Relaxed structures: Nb(110) on ThO2(111) (fluorite structure)

The metal film is strained to fit the substrate, and the learned potential PET-MAD placed it. DFT then relaxed the substrate's upper half and the film's two nearest planes, with the rest of the film rigid.

The substrate's slab alone (42 O and 21 Th atoms), relaxed in r2SCAN+rVV10:
63
Lattice="5.9258 3.4213 0 -3.9505 13.685 0 0 0 28.1561" pbc="T T F"
O -0.001 2.281 5.5
O 3.949 2.281 5.5
O 1.974 5.703 5.5
O -0.001 9.124 5.5
O 3.949 9.124 5.5
O -1.977 12.545 5.5
O 1.974 12.545 5.5
Th 1.973 1.142 6.263
Th -0.002 4.563 6.263
Th 3.948 4.563 6.263
Th -1.977 7.984 6.263
Th 1.973 7.984 6.263
Th -0.002 11.405 6.263
Th 1.973 14.827 6.263
O 1.974 3.421 7.082
O 5.925 3.421 7.082
O -0.001 6.842 7.082
O 3.949 6.842 7.082
O -1.977 10.264 7.082
O 1.974 10.264 7.082
O -0.001 13.685 7.082
O 1.975 1.14 8.637
O 0 4.561 8.637
O 3.95 4.561 8.637
O -1.975 7.982 8.637
O 1.975 7.982 8.637
O 0 11.404 8.637
O 1.975 14.825 8.637
Th 0 0 9.46
Th 1.975 3.421 9.46
Th 0 6.843 9.46
Th 3.95 6.843 9.46
Th -1.975 10.264 9.46
Th 1.975 10.264 9.46
Th 0 13.685 9.46
O 0 2.28 10.284
O 3.951 2.281 10.284
O 1.976 5.702 10.284
O 0 9.123 10.284
O 3.951 9.123 10.284
O -1.975 12.544 10.284
O 1.976 12.544 10.284
O 0.001 0.001 11.839
O 1.976 3.422 11.839
O 0.001 6.843 11.839
O 3.951 6.843 11.839
O -1.974 10.264 11.839
O 1.976 10.264 11.839
O 0.001 13.686 11.839
Th 0 2.282 12.657
Th 3.951 2.282 12.657
Th 1.975 5.703 12.657
Th 0 9.124 12.657
Th 3.951 9.124 12.657
Th -1.975 12.545 12.657
Th 1.976 12.545 12.657
O 1.976 1.141 13.42
O 0.001 4.563 13.42
O 3.952 4.563 13.42
O -1.974 7.984 13.42
O 1.976 7.984 13.42
O 0.001 11.405 13.42
O 1.976 14.826 13.42

The strained film alone (48 Nb atoms), relaxed in r2SCAN+rVV10:
48
Lattice="5.9258 3.4213 0 -3.9505 13.685 0 0 0 28.1561" pbc="T T F"
Nb 1.662 1.223 15.854
Nb 4.625 2.934 15.854
Nb 1.991 4.074 15.854
Nb -0.642 5.215 15.854
Nb 4.954 5.785 15.854
Nb 2.32 6.925 15.854
Nb -0.313 8.066 15.854
Nb 2.65 9.776 15.854
Nb 0.016 10.917 15.854
Nb -2.618 12.057 15.854
Nb 2.979 12.627 15.854
Nb 0.345 13.768 15.854
Nb 0.179 0.367 18.047
Nb 3.141 2.078 18.047
Nb 0.508 3.218 18.047
Nb 3.471 4.929 18.047
Nb 0.837 6.069 18.047
Nb -1.797 7.209 18.047
Nb 3.8 7.78 18.047
Nb 1.166 8.92 18.047
Nb -1.467 10.06 18.047
Nb 1.495 11.771 18.047
Nb -1.138 12.912 18.047
Nb 1.825 14.622 18.047
Nb 1.659 1.222 20.357
Nb 4.622 2.932 20.357
Nb 1.988 4.073 20.357
Nb -0.645 5.213 20.357
Nb 4.951 5.783 20.357
Nb 2.317 6.924 20.357
Nb -0.316 8.064 20.357
Nb 2.647 9.775 20.357
Nb 0.013 10.915 20.357
Nb -2.621 12.056 20.357
Nb 2.976 12.626 20.357
Nb 0.342 13.766 20.357
Nb 0.177 0.366 22.687
Nb 3.14 2.077 22.687
Nb 0.507 3.217 22.687
Nb 3.47 4.928 22.687
Nb 0.836 6.068 22.687
Nb -1.798 7.209 22.687
Nb 3.799 7.779 22.687
Nb 1.165 8.919 22.687
Nb -1.469 10.06 22.687
Nb 1.494 11.771 22.687
Nb -1.139 12.911 22.687
Nb 1.824 14.622 22.687
